Relaxed crystal structures

FeCo3H (Pm-3m), relaxed in PBE:
{"group": "Pm-3m", "cell": {"a": 3.59}, "sites": [["Co", "3c", 0, 0.5, 0.5], ["Fe", "1a", 0, 0, 0], ["H", "1b", 0.5, 0.5, 0.5]]}
